Relaxed structures from a DFT study of interstitial H in In3AlAs4 (P-43m)

They can include metastable forms and reference structures, such as a clean host or a free molecule. Learned potentials proposed many of the starting structures, and made any amorphous part.

A periodic cell (Al6As24HIn18, charge -1), relaxed in r2SCAN+rVV10:
49
Lattice="-5.9727 -5.9727 5.9727 -5.9727 5.9727 5.9727 -5.9727 0 -11.9455" pbc="T T T"
Al -6.009 -0.016 -11.856
In -8.982 -0.089 -8.914
As -7.428 1.392 -7.379
As -10.524 -1.49 -7.34
As -10.537 4.524 -7.233
In -8.952 -3.086 -5.961
Al -6.003 -0.047 -5.942
In -8.966 2.928 -5.898
As -10.519 -4.578 -4.468
As -13.322 -1.463 -4.535
As -7.427 -1.493 -4.52
As -10.529 1.376 -4.49
As -4.578 1.386 -4.508
As -13.393 4.482 -4.498
In -11.941 -3.007 -2.938
In -8.973 -0.059 -2.95
In -3.024 -0.019 -2.922
In -11.995 2.905 -2.931
In -5.974 2.962 -2.949
As -13.455 1.298 -1.464
As -10.519 -1.475 -1.365
As -4.556 -1.505 -1.408
As -7.404 1.38 -1.399
As -10.557 4.485 -1.402
In -8.96 -3.066 0.032
Al -5.992 -0.1 0.025
Al -11.987 -0.03 0.02
In -9.007 2.915 0.021
As -4.538 1.291 1.428
As -7.522 4.538 1.428
As -13.388 -1.468 1.477
As -7.438 -1.487 1.468
As -10.539 1.364 1.463
In -5.741 3.198 2.775
In -5.988 -3.02 3.029
In -8.918 0.004 3.046
In -11.971 2.922 3.012
In -14.942 -0.048 3.05
As -7.271 1.485 4.447
As -10.496 -1.456 4.547
As -7.423 -4.572 4.597
As -13.353 1.352 4.6
In -8.893 2.914 5.932
Al -5.992 0 5.962
In -9.008 -2.989 6.063
Al -11.893 -0.101 6.077
As -10.518 1.468 7.404
H -10.474 -1.598 7.663
In -9.127 -0.193 8.861

A periodic cell (Al6As24HIn18, charge +1), relaxed in HSE06:
49
Lattice="-5.9727 -5.9727 5.9727 -5.9727 5.9727 5.9727 -5.9727 0 -11.9455" pbc="T T T"
As -7.5 1.314 -7.315
In -8.96 -2.987 -5.963
Al -5.976 -0.071 -5.924
In -8.998 2.979 -5.937
As -10.486 -4.605 -4.554
As -7.398 -1.493 -4.506
As -10.534 1.397 -4.529
As -4.543 1.395 -4.537
H -12.55 -2.204 -4.089
In -8.953 -0.036 -3.007
In -2.995 -0.048 -2.989
In -5.987 2.928 -2.988
In -11.954 2.955 -2.973
In -14.982 0.011 -2.913
In -11.655 -3.369 -2.605
As -4.552 -1.458 -1.426
As -10.488 -1.427 -1.384
As -13.383 1.41 -1.41
As -7.427 1.394 -1.431
As -10.528 4.51 -1.426
In -8.931 -3.02 0.043
Al -11.974 -0.022 0.034
Al -5.987 -0.03 -0.006
In -8.972 2.953 -0.005
As -13.377 -1.481 1.439
As -7.392 -1.458 1.447
As -10.521 1.403 1.43
As -4.559 1.403 1.43
As -7.423 4.52 1.41
In -3.01 -0.06 2.947
In -5.989 2.985 2.949
In -5.972 -3.027 2.982
In -14.907 -0.067 3.004
In -8.973 -0.036 2.969
In -11.936 2.933 3.013
As -7.405 -4.582 4.528
As -4.55 -1.462 4.535
As -10.554 -1.448 4.507
As -7.436 1.45 4.485
As -13.388 1.4 4.55
As -4.572 4.503 4.553
In -9.042 -3.067 5.878
Al -5.951 0.072 5.865
Al -11.96 -0.029 5.972
In -8.976 2.961 5.968
Al -6.008 5.932 5.984
As -7.599 -1.261 7.174
As -10.515 1.396 7.399
As -7.41 4.491 7.406

A periodic cell (Al6As24HIn18, net moment 1 μB), relaxed in HSE06:
49
Lattice="-5.9727 -5.9727 5.9727 -5.9727 5.9727 5.9727 -5.9727 0 -11.9455" pbc="T T T"
As -7.403 -1.45 -10.447
In -8.963 0.014 -8.936
As -10.509 -1.427 -7.389
As -7.384 1.43 -7.4
In -8.969 -3.004 -5.959
Al -11.941 0.01 -5.969
Al -5.972 -0.009 -5.965
In -8.921 2.975 -5.952
As -10.547 -4.577 -4.574
As -13.361 -1.428 -4.539
As -7.405 -1.442 -4.536
As -10.504 1.436 -4.533
As -4.55 1.439 -4.542
In -11.927 -2.999 -2.998
In -5.961 -2.98 -2.977
In -14.909 0.017 -2.996
In -8.95 0 -2.982
In -2.989 0.013 -2.991
In -11.917 2.975 -2.947
As -16.418 -1.444 -1.432
As -10.511 -1.432 -1.436
As -4.532 -1.421 -1.423
As -13.368 1.43 -1.415
As -7.398 1.438 -1.429
As -10.492 4.547 -1.412
In -8.961 -2.986 0
Al -11.936 -0.005 0.007
Al -5.97 0.006 0.001
In -8.94 2.99 0.016
As -13.364 -1.423 1.448
As -7.408 -1.42 1.429
As -10.505 1.436 1.437
As -4.542 1.429 1.442
As -7.39 4.552 1.443
In -11.937 -2.979 2.998
In -5.944 -2.958 2.961
In -14.945 0.013 2.975
In -8.947 0.015 2.997
In -5.951 3.009 3.005
As -7.413 -4.486 4.525
As -10.51 -1.416 4.547
As -13.382 1.44 4.535
As -7.392 1.449 4.548
H -7.206 5.055 4.79
Al -6.033 5.89 5.912
In -8.978 -2.967 6
Al -11.952 0.01 5.972
In -8.941 3.006 5.985
As -10.507 1.433 7.4

A periodic cell (Al6As24HIn18, charge -1), relaxed in HSE06:
49
Lattice="-5.9727 -5.9727 5.9727 -5.9727 5.9727 5.9727 -5.9727 0 -11.9455" pbc="T T T"
As -7.424 -1.457 -10.379
In -8.95 0.042 -8.903
As -10.483 -1.409 -7.362
As -7.349 1.461 -7.389
Al -11.935 0.017 -5.959
Al -5.957 0.01 -5.955
In -9.019 -3.039 -5.884
In -8.892 2.988 -5.932
As -10.659 -4.678 -4.676
As -13.335 -1.411 -4.507
As -7.407 -1.431 -4.54
As -4.514 1.413 -4.509
As -10.496 1.455 -4.518
In -11.855 -3.029 -3.037
In -5.964 -2.962 -2.974
In -14.882 0.043 -2.982
In -8.94 0.008 -2.97
In -2.901 0.016 -2.909
In -11.907 2.994 -2.915
As -16.353 -1.448 -1.441
As -10.506 -1.427 -1.426
As -4.528 -1.415 -1.419
As -13.366 1.459 -1.38
As -7.387 1.46 -1.427
As -10.467 4.579 -1.41
In -8.964 -2.989 0.016
Al -11.935 0.003 0.016
Al -5.953 0.023 -0.006
In -8.935 3.009 0.021
As -7.4 -1.395 1.414
As -10.496 1.447 1.447
As -4.531 1.44 1.445
As -7.376 4.559 1.442
As -13.356 -1.398 1.48
In -14.985 0.089 2.932
In -11.905 -2.972 2.992
In -5.929 -2.907 2.967
In -8.93 0.023 3.008
In -5.928 3.034 3.026
As -7.413 -4.367 4.525
As -13.386 1.448 4.532
As -10.514 -1.387 4.559
As -7.379 1.457 4.56
H -7.348 4.652 4.608
Al -6.363 5.606 5.59
In -8.972 -2.919 6.022
Al -11.957 0.03 5.983
In -8.923 3.028 6.005
As -10.506 1.446 7.413

A periodic cell (Al6As24HIn18, charge +1), relaxed in DD-RSH-CAM:
49
Lattice="-5.9727 -5.9727 5.9727 -5.9727 5.9727 5.9727 -5.9727 0 -11.9455" pbc="T T T"
As -7.503 1.311 -7.312
In -8.959 -2.986 -5.963
Al -5.978 -0.07 -5.925
In -8.999 2.98 -5.935
As -10.491 -4.604 -4.559
As -7.394 -1.491 -4.508
As -10.537 1.393 -4.531
As -4.545 1.392 -4.542
H -12.545 -2.206 -4.092
In -8.952 -0.036 -3.008
In -2.995 -0.047 -2.989
In -5.986 2.927 -2.987
In -11.954 2.955 -2.972
In -14.979 0.007 -2.912
In -11.66 -3.367 -2.607
As -4.554 -1.454 -1.423
As -10.493 -1.421 -1.384
As -13.38 1.408 -1.406
As -7.425 1.391 -1.428
As -10.531 4.515 -1.424
In -8.933 -3.017 0.041
Al -11.975 -0.021 0.034
Al -5.987 -0.03 -0.006
In -8.973 2.954 -0.006
As -13.373 -1.478 1.437
As -7.388 -1.455 1.445
As -10.523 1.4 1.427
As -4.562 1.4 1.428
As -7.42 4.523 1.407
In -3.011 -0.062 2.945
In -5.99 2.985 2.948
In -5.971 -3.029 2.981
In -14.909 -0.065 3.001
In -8.973 -0.037 2.969
In -11.935 2.932 3.015
As -7.401 -4.585 4.53
As -4.554 -1.46 4.538
As -10.556 -1.445 4.512
As -7.433 1.447 4.488
As -13.387 1.397 4.553
As -4.576 4.505 4.557
In -9.04 -3.067 5.88
Al -5.951 0.071 5.866
Al -11.96 -0.028 5.972
In -8.976 2.961 5.969
Al -6.009 5.932 5.984
As -7.591 -1.264 7.177
As -10.515 1.39 7.397
As -7.406 4.493 7.404

A periodic cell (Al6As24HIn18, net moment 1 μB), relaxed in DD-RSH-CAM:
49
Lattice="-5.9727 -5.9727 5.9727 -5.9727 5.9727 5.9727 -5.9727 0 -11.9455" pbc="T T T"
As -7.4 -1.446 -10.448
In -8.964 0.015 -8.936
As -10.512 -1.424 -7.386
As -7.381 1.428 -7.398
In -8.97 -3.005 -5.958
Al -11.941 0.01 -5.969
Al -5.972 -0.009 -5.965
In -8.92 2.975 -5.951
As -10.553 -4.582 -4.58
As -13.358 -1.426 -4.541
As -7.402 -1.439 -4.539
As -10.507 1.433 -4.536
As -4.552 1.436 -4.544
In -11.926 -2.999 -2.998
In -5.961 -2.98 -2.977
In -14.908 0.018 -2.997
In -8.95 -0.001 -2.983
In -2.988 0.015 -2.99
In -11.915 2.975 -2.946
As -16.42 -1.44 -1.429
As -10.513 -1.43 -1.433
As -4.534 -1.417 -1.42
As -13.365 1.427 -1.412
As -7.395 1.435 -1.426
As -10.493 4.55 -1.409
In -8.961 -2.986 0
Al -11.937 -0.005 0.007
Al -5.97 0.006 0
In -8.94 2.99 0.017
As -13.361 -1.42 1.447
As -7.406 -1.417 1.426
As -10.509 1.433 1.434
As -4.546 1.427 1.44
As -7.387 4.555 1.441
In -11.936 -2.979 2.998
In -5.944 -2.957 2.961
In -14.946 0.015 2.974
In -8.947 0.015 2.997
In -5.951 3.009 3.006
As -7.41 -4.486 4.528
As -10.513 -1.412 4.55
As -13.379 1.437 4.538
As -7.389 1.446 4.551
H -7.207 5.045 4.789
Al -6.036 5.889 5.91
In -8.979 -2.967 6
Al -11.953 0.01 5.972
In -8.94 3.006 5.985
As -10.51 1.431 7.395

A periodic cell (Al6As24HIn18, charge -1), relaxed in DD-RSH-CAM:
49
Lattice="-5.9727 -5.9727 5.9727 -5.9727 5.9727 5.9727 -5.9727 0 -11.9455" pbc="T T T"
As -7.419 -1.451 -10.377
In -8.951 0.046 -8.902
As -10.483 -1.407 -7.358
As -7.343 1.46 -7.387
Al -11.934 0.015 -5.959
Al -5.956 0.01 -5.955
In -9.024 -3.043 -5.88
In -8.89 2.988 -5.929
As -10.673 -4.692 -4.69
As -13.33 -1.408 -4.507
As -7.406 -1.43 -4.545
As -4.514 1.405 -4.509
As -10.499 1.452 -4.521
In -11.85 -3.033 -3.041
In -5.964 -2.962 -2.975
In -14.881 0.047 -2.983
In -8.94 0.007 -2.971
In -2.897 0.015 -2.905
In -11.904 2.994 -2.913
As -16.352 -1.442 -1.436
As -10.51 -1.426 -1.424
As -4.532 -1.412 -1.416
As -13.364 1.459 -1.374
As -7.384 1.458 -1.425
As -10.468 4.585 -1.407
In -8.965 -2.991 0.017
Al -11.936 0.002 0.015
Al -5.954 0.023 -0.007
In -8.936 3.009 0.022
As -7.398 -1.393 1.411
As -10.5 1.443 1.444
As -4.538 1.439 1.445
As -7.372 4.562 1.439
As -13.353 -1.393 1.48
In -14.99 0.094 2.928
In -11.904 -2.973 2.992
In -5.925 -2.906 2.965
In -8.93 0.023 3.008
In -5.929 3.038 3.03
As -7.407 -4.365 4.531
As -13.385 1.445 4.532
As -10.517 -1.384 4.563
As -7.375 1.454 4.563
H -7.351 4.649 4.604
Al -6.368 5.601 5.585
In -8.974 -2.918 6.026
Al -11.957 0.031 5.982
In -8.919 3.032 6.004
As -10.507 1.446 7.406

A periodic cell (Al6As24HIn18, atomic moments summing to 0.5 μB), relaxed in r2SCAN+rVV10:
49
Lattice="-5.9727 -5.9727 5.9727 -5.9727 5.9727 5.9727 -5.9727 0 -11.9455" pbc="T T T"
As -7.41 1.425 -7.398
In -8.974 -2.967 -5.987
Al -5.978 0.014 -5.955
In -8.939 3.018 -5.981
Al -11.858 -0.07 -5.904
H -10.989 -1.218 -4.799
As -10.521 -4.529 -4.547
As -7.417 -1.419 -4.544
As -4.538 1.449 -4.543
As -10.505 1.498 -4.537
In -11.963 -2.983 -2.985
In -5.985 -2.978 -2.991
In -8.977 0.022 -3.003
In -2.992 0.002 -2.995
In -11.956 3.013 -2.966
In -5.986 2.984 -2.99
As -10.525 -1.415 -1.442
As -4.539 -1.434 -1.437
As -13.376 1.437 -1.427
As -7.403 1.423 -1.433
As -10.519 4.564 -1.418
In -8.968 -2.979 -0.023
Al -11.932 0.017 0
Al -5.979 -0.013 -0.008
In -8.958 2.985 -0.011
As -13.363 -1.404 1.428
As -7.425 -1.421 1.417
As -10.506 1.449 1.441
As -4.562 1.43 1.422
As -7.409 4.538 1.431
In -2.971 0.021 2.948
In -5.991 -2.989 2.951
In -14.941 0.008 2.98
In -8.946 0.023 2.997
In -5.99 2.974 2.997
As -7.406 -4.533 4.532
As -10.527 -1.418 4.519
As -4.525 -1.434 4.47
As -13.379 1.429 4.538
As -4.556 4.545 4.545
As -7.358 1.392 4.579
In -8.996 -2.998 5.943
In -8.945 2.973 5.948
Al -5.977 -5.96 5.975
Al -11.95 -0.008 5.971
As -7.47 -1.441 7.415
As -10.519 1.436 7.381
As -7.4 4.543 7.384
In -8.991 0.029 8.979
